Relaxed structures: P63/mmc ScAl3C3(0001) on I-42d CuInSe2(101)

8 cells of ScAl3C3(0001) on 2 of CuInSe2(101), with [01-10] along [010]; the film is strained by −0.1% and −3.0% in the plane and +0.8% along its normal. The learned potential PET-MAD placed the film on the substrate, for up to three pairs of terminations. DFT then relaxed up to 6 Å on each side of the interface, with the rest of the substrate held and the rest of the film rigid, and the same atoms of each slab alone.

The interface (72 Al, 72 C, 20 Cu, 20 In, 24 Sc and 40 Se atoms), relaxed in r2SCAN+rVV10:
248
Lattice="5.7861 0 0 0 12.9748 0 0 0 64" pbc="T T F"
Se 1.385 5.8 6.755
Se 4.278 12.288 6.755
Se 4.601 3.359 7.924
Se 1.708 9.846 7.924
In 3.33 1.174 8.131
In 0.437 7.661 8.131
In 2.916 5.156 8.698
In 0.023 11.643 8.698
Se 1.32 0.78 9.659
Se 4.214 7.267 9.659
Cu 5.642 2.715 9.98
Cu 2.749 9.202 9.98
Se 1.292 4.567 10.693
Se 4.185 11.055 10.693
Cu 2.911 0.029 11.322
Cu 0.018 6.517 11.322
Se 4.328 1.921 11.85
Se 1.435 8.408 11.85
In 2.893 3.944 12.644
In 0 10.431 12.644
Se 4.514 5.888 13.292
Se 1.621 12.376 13.292
In 0 1.345 13.939
In 2.893 7.833 13.939
Se 1.446 3.368 14.743
Se 4.34 9.855 14.743
Cu 0 5.234 15.234
Cu 2.893 11.721 15.234
Se 4.165 0.691 15.881
Se 1.272 7.178 15.881
Cu 2.893 2.635 16.529
Cu 0 9.123 16.529
Se 4.34 4.502 17.02
Se 1.446 10.989 17.02
In 0 0.037 17.823
In 2.893 6.524 17.823
Se 1.621 1.981 18.471
Se 4.514 8.469 18.471
In 0 3.926 19.118
In 2.893 10.413 19.118
Se 1.446 5.948 19.922
Se 4.34 12.435 19.922
Cu 2.893 1.327 20.413
Cu 0 7.814 20.413
Se 4.165 3.271 21.06
Se 1.272 9.759 21.06
Cu 2.893 5.216 21.707
Cu 0 11.703 21.707
Se 1.446 0.595 22.198
Se 4.34 7.082 22.198
In 0 2.617 23.002
In 2.893 9.104 23.002
Se 1.621 4.561 23.649
Se 4.514 11.049 23.649
In 2.893 0.018 24.297
In 0 6.506 24.297
Se 4.34 2.041 25.101
Se 1.446 8.528 25.101
Cu 2.893 3.907 25.591
Cu 0 10.395 25.591
Se 4.165 5.851 26.239
Se 1.272 12.339 26.239
Cu 5.729 1.263 26.921
Cu 2.93 7.799 26.86
Se 1.367 3.191 27.253
Se 4.314 9.702 27.318
In 5.702 5.133 28.231
In 2.887 11.72 28.201
Se 1.487 7.148 28.659
Se 4.606 0.538 28.913
In 2.986 2.516 29.16
In 0.048 9.229 29.369
Cu 3.361 6.55 29.837
Se 1.537 11.106 30.377
Se 4.328 4.497 30.481
Se 1.273 1.878 30.953
Se 4.395 8.197 31.16
Cu 5.329 0.801 32.176
Sc 2.482 0.074 32.652
Sc 2.716 3.247 32.746
Sc 2.846 6.53 32.675
Sc 2.776 9.78 32.657
Cu 5.405 4.869 32.965
Cu 5.54 11.344 33.003
C 4.5 0.043 33.742
C 1.706 4.904 33.75
C 1.832 8.151 33.803
C 1.71 11.402 33.885
C 1.791 1.647 34.144
C 4.515 3.306 34.07
C 4.528 6.469 34.106
C 4.545 9.857 34.106
Al 0.708 6.59 34.521
Al 0.617 0.068 34.632
Al 0.652 3.272 34.599
Al 0.714 9.675 34.56
Al 3.757 1.623 34.68
Al 3.712 8.166 34.66
Al 3.591 11.475 34.688
Al 3.549 4.888 34.755
Al 1.741 1.67 36.459
Al 4.617 6.525 36.549
Al 4.615 9.812 36.52
C 0.708 0.047 36.645
C 0.734 3.292 36.65
Al 4.613 3.301 36.64
C 0.742 6.541 36.62
C 0.74 9.764 36.632
C 3.648 1.659 36.684
C 3.591 4.912 36.718
Al 1.74 8.152 36.712
C 3.641 8.17 36.669
Al 1.695 11.395 36.679
C 3.605 11.442 36.676
Al 1.692 4.916 36.789
Al 4.613 0.055 36.891
Al 0.731 0.051 38.689
Al 3.624 1.673 38.689
Al 0.731 3.294 38.689
Al 3.624 4.916 38.689
Al 0.731 6.538 38.689
Al 3.624 8.16 38.689
Al 0.731 9.782 38.689
Al 3.624 11.403 38.689
C 4.599 0.051 39.412
C 1.706 1.673 39.412
C 4.599 3.295 39.412
C 1.706 4.917 39.412
C 4.599 6.538 39.412
C 1.706 8.16 39.412
C 4.599 9.782 39.412
C 1.706 11.404 39.412
Sc 2.655 0.051 40.872
Sc 5.548 1.673 40.872
Sc 2.655 3.295 40.872
Sc 5.548 4.917 40.872
Sc 2.655 6.539 40.872
Sc 5.548 8.16 40.872
Sc 2.655 9.782 40.872
Sc 5.548 11.404 40.872
C 0.71 0.051 42.332
C 3.603 1.673 42.332
C 0.71 3.295 42.332
C 3.603 4.916 42.332
C 0.71 6.538 42.332
C 3.603 8.16 42.332
C 0.71 9.782 42.332
C 3.603 11.404 42.332
Al 4.578 0.051 43.056
Al 1.685 1.673 43.056
Al 4.578 3.294 43.056
Al 1.685 4.916 43.056
Al 4.578 6.538 43.056
Al 1.685 8.16 43.056
Al 4.578 9.782 43.056
Al 1.685 11.404 43.056
Al 0.703 0.05 45.078
C 4.585 0.05 45.077
C 1.692 1.672 45.077
Al 3.596 1.671 45.078
Al 0.703 3.293 45.078
C 4.585 3.294 45.077
C 1.692 4.915 45.077
Al 3.596 4.915 45.078
Al 0.703 6.537 45.078
C 4.585 6.537 45.077
C 1.692 8.159 45.077
Al 3.596 8.159 45.078
Al 0.703 9.781 45.078
C 4.585 9.781 45.077
C 1.692 11.403 45.077
Al 3.596 11.403 45.078
Al 4.578 0.05 47.098
Al 1.685 1.672 47.098
Al 4.578 3.294 47.098
Al 1.685 4.916 47.098
Al 4.578 6.538 47.098
Al 1.685 8.159 47.098
Al 4.578 9.781 47.098
Al 1.685 11.403 47.098
C 0.711 0.05 47.82
C 3.604 1.671 47.82
C 0.711 3.293 47.82
C 3.604 4.915 47.82
C 0.711 6.537 47.82
C 3.604 8.159 47.82
C 0.711 9.781 47.82
C 3.604 11.403 47.82
Sc 2.654 0.051 49.282
Sc 5.547 1.673 49.282
Sc 2.654 3.295 49.282
Sc 5.547 4.917 49.282
Sc 2.654 6.539 49.282
Sc 5.547 8.16 49.282
Sc 2.654 9.782 49.282
Sc 5.547 11.404 49.282
C 4.599 0.051 50.743
C 1.706 1.673 50.743
C 4.599 3.294 50.743
C 1.706 4.916 50.743
C 4.599 6.538 50.743
C 1.706 8.16 50.743
C 4.599 9.782 50.743
C 1.706 11.404 50.743
Al 0.731 0.052 51.467
Al 3.624 1.674 51.467
Al 0.731 3.296 51.467
Al 3.624 4.917 51.467
Al 0.731 6.539 51.467
Al 3.624 8.161 51.467
Al 0.731 9.783 51.467
Al 3.624 11.405 51.467
C 0.718 0.049 53.444
C 0.718 3.293 53.444
C 0.718 6.537 53.444
C 0.718 9.78 53.444
Al 1.723 1.672 53.486
C 3.622 1.67 53.539
Al 1.723 4.915 53.486
C 3.622 4.914 53.539
Al 1.723 8.159 53.486
C 3.622 8.158 53.539
Al 1.723 11.403 53.486
C 3.622 11.401 53.539
Al 4.596 0.049 53.55
Al 4.596 3.292 53.55
Al 4.596 6.536 53.55
Al 4.596 9.78 53.55
Al 0.835 0.051 55.41
Al 0.835 3.295 55.41
Al 0.835 6.538 55.41
Al 0.835 9.782 55.41
Al 3.515 1.669 55.683
Al 3.515 4.913 55.683
Al 3.515 8.157 55.683
Al 3.515 11.4 55.683
C 1.61 1.673 56.1
C 1.61 4.917 56.1
C 1.61 8.161 56.1
C 1.61 11.404 56.1
C 4.705 0.05 56.271
C 4.705 3.294 56.271
C 4.705 6.537 56.271
C 4.705 9.781 56.271
Sc 5.709 1.674 57.338
Sc 5.709 4.918 57.338
Sc 5.709 8.162 57.338
Sc 5.709 11.406 57.338

The strained slab of P63/mmc ScAl3C3(0001) alone (72 Al, 72 C and 24 Sc atoms), relaxed in r2SCAN+rVV10:
168
Lattice="5.7861 0 0 0 12.9748 0 0 0 38.4" pbc="T T F"
Sc 2.749 3.299 6.912
Sc 2.749 9.787 6.912
Sc 2.902 0.056 7.023
Sc 2.902 6.543 7.023
C 1.821 1.676 7.997
C 4.544 3.299 8.009
C 1.821 4.923 7.997
C 1.821 8.163 7.997
C 4.544 9.787 8.01
C 1.821 11.41 7.997
C 4.537 0.056 8.365
C 4.537 6.543 8.365
Al 0.681 0.056 8.648
Al 0.622 3.299 8.636
Al 0.681 6.543 8.648
Al 0.623 9.787 8.636
Al 3.751 1.756 8.884
Al 3.751 4.843 8.884
Al 3.751 8.243 8.884
Al 3.75 11.33 8.884
Al 4.632 0.056 10.658
Al 4.632 6.543 10.658
C 0.76 0.056 10.78
Al 1.736 1.677 10.801
C 0.745 3.299 10.759
Al 1.736 4.922 10.8
C 0.76 6.543 10.78
Al 1.736 8.164 10.801
C 0.745 9.787 10.759
Al 1.736 11.41 10.801
C 3.641 1.692 10.867
C 3.641 4.907 10.867
C 3.641 8.179 10.867
C 3.641 11.394 10.867
Al 4.642 3.3 10.969
Al 4.642 9.787 10.969
Al 0.757 0.056 12.846
Al 3.65 1.678 12.846
Al 0.757 3.3 12.846
Al 3.65 4.922 12.846
Al 0.757 6.543 12.846
Al 3.65 8.165 12.846
Al 0.757 9.787 12.846
Al 3.65 11.409 12.846
C 4.624 0.057 13.569
C 1.731 1.678 13.569
C 4.624 3.3 13.569
C 1.731 4.922 13.569
C 4.624 6.544 13.569
C 1.731 8.166 13.569
C 4.624 9.788 13.569
C 1.731 11.409 13.569
Sc 2.68 0.057 15.03
Sc 5.573 1.678 15.03
Sc 2.68 3.3 15.03
Sc 5.573 4.922 15.03
Sc 2.68 6.544 15.03
Sc 5.573 8.166 15.03
Sc 2.68 9.788 15.03
Sc 5.573 11.409 15.03
C 0.736 0.056 16.489
C 3.629 1.678 16.489
C 0.736 3.3 16.489
C 3.629 4.922 16.489
C 0.736 6.544 16.489
C 3.629 8.165 16.489
C 0.736 9.787 16.489
C 3.629 11.409 16.489
Al 4.603 0.056 17.214
Al 1.71 1.678 17.214
Al 4.603 3.3 17.214
Al 1.71 4.922 17.214
Al 4.603 6.544 17.214
Al 1.71 8.165 17.214
Al 4.603 9.787 17.214
Al 1.71 11.409 17.214
Al 0.729 0.055 19.235
C 4.611 0.055 19.235
C 1.718 1.677 19.235
Al 3.622 1.677 19.235
Al 0.729 3.299 19.235
C 4.611 3.299 19.235
C 1.718 4.921 19.235
Al 3.622 4.921 19.235
Al 0.729 6.543 19.235
C 4.611 6.543 19.235
C 1.718 8.165 19.235
Al 3.622 8.164 19.235
Al 0.729 9.786 19.235
C 4.611 9.787 19.235
C 1.718 11.408 19.235
Al 3.622 11.408 19.235
Al 4.604 0.056 21.256
Al 1.711 1.677 21.256
Al 4.604 3.299 21.256
Al 1.711 4.921 21.256
Al 4.604 6.543 21.256
Al 1.711 8.165 21.256
Al 4.604 9.787 21.256
Al 1.711 11.409 21.256
C 0.737 0.055 21.978
C 3.63 1.677 21.978
C 0.737 3.299 21.978
C 3.63 4.921 21.978
C 0.737 6.543 21.978
C 3.63 8.164 21.978
C 0.737 9.786 21.978
C 3.63 11.408 21.978
Sc 2.679 0.057 23.44
Sc 5.572 1.679 23.44
Sc 2.679 3.3 23.44
Sc 5.572 4.922 23.44
Sc 2.679 6.544 23.44
Sc 5.572 8.166 23.44
Sc 2.679 9.788 23.44
Sc 5.572 11.409 23.44
C 4.625 0.056 24.9
C 1.732 1.678 24.9
C 4.625 3.3 24.9
C 1.732 4.922 24.9
C 4.625 6.544 24.9
C 1.732 8.165 24.9
C 4.625 9.787 24.9
C 1.732 11.409 24.9
Al 0.757 0.057 25.625
Al 3.65 1.679 25.625
Al 0.757 3.301 25.625
Al 3.65 4.923 25.625
Al 0.757 6.545 25.625
Al 3.65 8.166 25.625
Al 0.757 9.788 25.625
Al 3.65 11.41 25.625
C 0.744 0.055 27.601
Al 1.748 1.677 27.644
C 0.744 3.298 27.601
Al 1.748 4.921 27.644
C 0.744 6.542 27.601
Al 1.748 8.164 27.644
C 0.744 9.786 27.601
Al 1.748 11.408 27.644
Al 4.622 0.054 27.708
C 3.647 1.676 27.697
Al 4.622 3.298 27.708
C 3.647 4.919 27.697
Al 4.622 6.541 27.708
C 3.647 8.163 27.697
Al 4.622 9.785 27.708
C 3.647 11.407 27.697
Al 0.861 0.056 29.568
Al 0.861 3.3 29.568
Al 0.861 6.544 29.568
Al 0.861 9.787 29.568
Al 3.541 1.675 29.841
Al 3.541 4.918 29.841
Al 3.541 8.162 29.841
Al 3.541 11.406 29.841
C 1.635 1.679 30.257
C 1.635 4.922 30.257
C 1.635 8.166 30.257
C 1.635 11.41 30.257
C 4.73 0.055 30.428
C 4.73 3.299 30.428
C 4.73 6.543 30.428
C 4.73 9.786 30.428
Sc 5.735 1.68 31.495
Sc 5.735 4.923 31.495
Sc 5.735 8.167 31.495
Sc 5.735 11.411 31.495

The interface (72 Al, 72 C, 20 Cu, 20 In, 24 Sc and 40 Se atoms), relaxed in r2SCAN+rVV10:
248
Lattice="5.7861 0 0 0 12.9748 0 0 0 64" pbc="T T F"
Se 1.609 2.059 6.722
Se 4.502 8.546 6.722
Cu 0.001 0.68 7.496
Cu 2.894 7.167 7.496
Cu 0.295 3.376 8.091
Cu 3.188 9.863 8.091
Se 1.304 5.729 8.27
Se 4.197 12.217 8.27
In 2.775 1.387 8.914
In 5.669 7.874 8.914
Se 4.431 3.284 9.728
Se 1.538 9.772 9.728
In 2.871 5.309 10.318
In 5.764 11.796 10.318
Se 1.455 0.802 11.12
Se 4.348 7.289 11.12
Cu 0 2.654 11.612
Cu 2.893 9.141 11.612
Se 1.272 4.598 12.259
Se 4.165 11.085 12.259
Cu 2.893 0.055 12.907
Cu 0 6.542 12.907
Se 4.34 1.922 13.398
Se 1.446 8.409 13.398
In 2.893 3.944 14.201
In 0 10.431 14.201
Se 4.514 5.888 14.849
Se 1.621 12.376 14.849
In 0 1.345 15.496
In 2.893 7.833 15.496
Se 1.446 3.368 16.3
Se 4.34 9.855 16.3
Cu 0 5.234 16.791
Cu 2.893 11.721 16.791
Se 4.165 0.691 17.438
Se 1.272 7.178 17.438
Cu 2.893 2.635 18.085
Cu 0 9.123 18.085
Se 4.34 4.502 18.576
Se 1.446 10.989 18.576
In 0 0.037 19.38
In 2.893 6.524 19.38
Se 1.621 1.981 20.028
Se 4.514 8.469 20.028
In 0 3.926 20.675
In 2.893 10.413 20.675
Se 1.446 5.948 21.479
Se 4.34 12.435 21.479
Cu 2.893 1.327 21.97
Cu 0 7.814 21.97
Se 4.165 3.271 22.617
Se 1.272 9.759 22.617
Cu 2.893 5.216 23.264
Cu 0 11.703 23.264
Se 1.446 0.595 23.755
Se 4.34 7.082 23.755
In 0 2.617 24.559
In 2.893 9.104 24.559
Se 1.621 4.561 25.206
Se 4.514 11.049 25.206
In 2.893 0.018 25.854
In 0 6.506 25.854
Se 4.313 2.046 26.653
Se 1.449 8.522 26.672
Cu 2.747 3.837 27.24
Cu 5.631 10.281 27.254
Se 4.105 5.822 27.689
Se 1.194 12.281 27.665
Cu 3.129 7.94 28.242
Cu 0.141 1.375 28.252
Se 1.649 2.893 29.176
In 0.113 4.877 29.327
Se 4.578 9.457 29.263
In 2.992 11.423 29.311
Se 4.454 0.6 30.433
Se 1.088 7.188 30.48
Se 4.064 4.368 31.048
Se 1.562 10.894 31.333
In 2.714 0.764 32.42
Sc 5.401 2.573 32.488
In 2.774 7.255 32.453
Sc 5.693 9.04 32.545
Sc 5.568 5.754 32.634
Sc 5.503 12.217 32.611
C 0.741 0.889 33.685
C 3.711 8.925 33.735
C 0.632 4.127 33.837
C 3.664 2.432 33.896
C 0.761 7.395 33.888
C 3.678 12.289 34.011
C 3.682 5.845 34.069
C 0.598 10.582 34.134
Al 1.739 2.559 34.494
Al 4.478 4.109 34.572
Al 1.741 5.683 34.584
Al 1.827 9.023 34.565
Al 4.434 10.564 34.586
Al 1.746 12.193 34.566
Al 4.624 0.906 34.678
Al 4.639 7.453 34.69
Al 0.657 10.602 36.379
Al 3.609 5.783 36.547
C 1.691 2.505 36.58
Al 0.687 4.12 36.604
C 4.568 4.133 36.607
C 1.696 5.733 36.613
Al 0.747 7.377 36.641
C 1.717 9.003 36.61
C 4.54 10.61 36.63
C 1.679 12.23 36.603
Al 3.59 12.251 36.571
C 4.619 0.894 36.653
Al 3.594 2.503 36.653
C 4.622 7.402 36.666
Al 0.733 0.88 36.753
Al 3.596 8.996 36.825
Al 4.585 0.887 38.648
Al 1.691 2.508 38.648
Al 4.585 4.13 38.648
Al 1.691 5.752 38.648
Al 4.585 7.374 38.648
Al 1.691 8.996 38.648
Al 4.585 10.618 38.648
Al 1.691 12.239 38.648
C 0.717 0.887 39.371
C 3.61 2.509 39.371
C 0.717 4.131 39.371
C 3.61 5.753 39.371
C 0.717 7.374 39.371
C 3.61 8.996 39.371
C 0.717 10.618 39.371
C 3.61 12.24 39.371
Sc 2.661 0.887 40.832
Sc 5.554 2.509 40.832
Sc 2.661 4.131 40.832
Sc 5.554 5.753 40.832
Sc 2.661 7.375 40.832
Sc 5.554 8.996 40.832
Sc 2.661 10.618 40.832
Sc 5.554 12.24 40.832
C 4.605 0.887 42.291
C 1.712 2.509 42.291
C 4.605 4.131 42.291
C 1.712 5.752 42.291
C 4.605 7.374 42.291
C 1.712 8.996 42.291
C 4.605 10.618 42.291
C 1.712 12.24 42.291
Al 0.738 0.887 43.016
Al 3.631 2.509 43.016
Al 0.738 4.13 43.016
Al 3.631 5.752 43.016
Al 0.738 7.374 43.016
Al 3.631 8.996 43.016
Al 0.738 10.618 43.016
Al 3.631 12.239 43.016
C 0.73 0.886 45.037
Al 4.612 0.886 45.038
Al 1.719 2.507 45.038
C 3.623 2.508 45.037
C 0.73 4.13 45.037
Al 4.612 4.129 45.038
Al 1.719 5.751 45.038
C 3.623 5.752 45.037
C 0.73 7.373 45.037
Al 4.612 7.373 45.038
Al 1.719 8.995 45.038
C 3.623 8.995 45.037
C 0.73 10.617 45.037
Al 4.612 10.617 45.038
Al 1.719 12.239 45.038
C 3.623 12.239 45.037
Al 0.737 0.886 47.058
Al 3.63 2.508 47.058
Al 0.737 4.13 47.058
Al 3.63 5.752 47.058
Al 0.737 7.374 47.058
Al 3.63 8.995 47.058
Al 0.737 10.617 47.058
Al 3.63 12.239 47.058
C 4.604 0.886 47.78
C 1.711 2.507 47.78
C 4.604 4.129 47.78
C 1.711 5.751 47.78
C 4.604 7.373 47.78
C 1.711 8.995 47.78
C 4.604 10.617 47.78
C 1.711 12.239 47.78
Sc 2.662 0.887 49.242
Sc 5.555 2.509 49.242
Sc 2.662 4.131 49.242
Sc 5.555 5.753 49.242
Sc 2.662 7.375 49.242
Sc 5.555 8.996 49.242
Sc 2.662 10.618 49.242
Sc 5.555 12.24 49.242
C 0.716 0.887 50.702
C 3.609 2.509 50.702
C 0.716 4.13 50.702
C 3.609 5.752 50.702
C 0.716 7.374 50.702
C 3.609 8.996 50.702
C 0.716 10.618 50.702
C 3.609 12.24 50.702
Al 4.584 0.888 51.427
Al 1.691 2.51 51.427
Al 4.584 4.132 51.427
Al 1.691 5.753 51.427
Al 4.584 7.375 51.427
Al 1.691 8.997 51.427
Al 4.584 10.619 51.427
Al 1.691 12.241 51.427
Al 0.7 0.886 53.446
C 1.704 2.507 53.403
Al 0.7 4.13 53.446
C 1.704 5.751 53.403
Al 0.7 7.373 53.446
C 1.704 8.995 53.403
Al 0.7 10.617 53.446
C 1.704 12.238 53.403
C 4.587 0.884 53.499
Al 3.612 2.506 53.51
C 4.587 4.128 53.499
Al 3.612 5.75 53.51
C 4.587 7.372 53.499
Al 3.612 8.994 53.51
C 4.587 10.615 53.499
Al 3.612 12.238 53.51
Al 1.587 2.509 55.37
Al 1.587 5.753 55.37
Al 1.587 8.996 55.37
Al 1.587 12.24 55.37
Al 4.693 0.883 55.643
Al 4.693 4.127 55.643
Al 4.693 7.371 55.643
Al 4.693 10.614 55.643
C 0.813 0.888 56.059
C 0.813 4.131 56.059
C 0.813 7.375 56.059
C 0.813 10.618 56.059
C 3.504 2.508 56.23
C 3.504 5.752 56.23
C 3.504 8.995 56.23
C 3.504 12.239 56.23
Sc 2.499 0.889 57.298
Sc 2.499 4.132 57.298
Sc 2.499 7.376 57.298
Sc 2.499 10.62 57.298
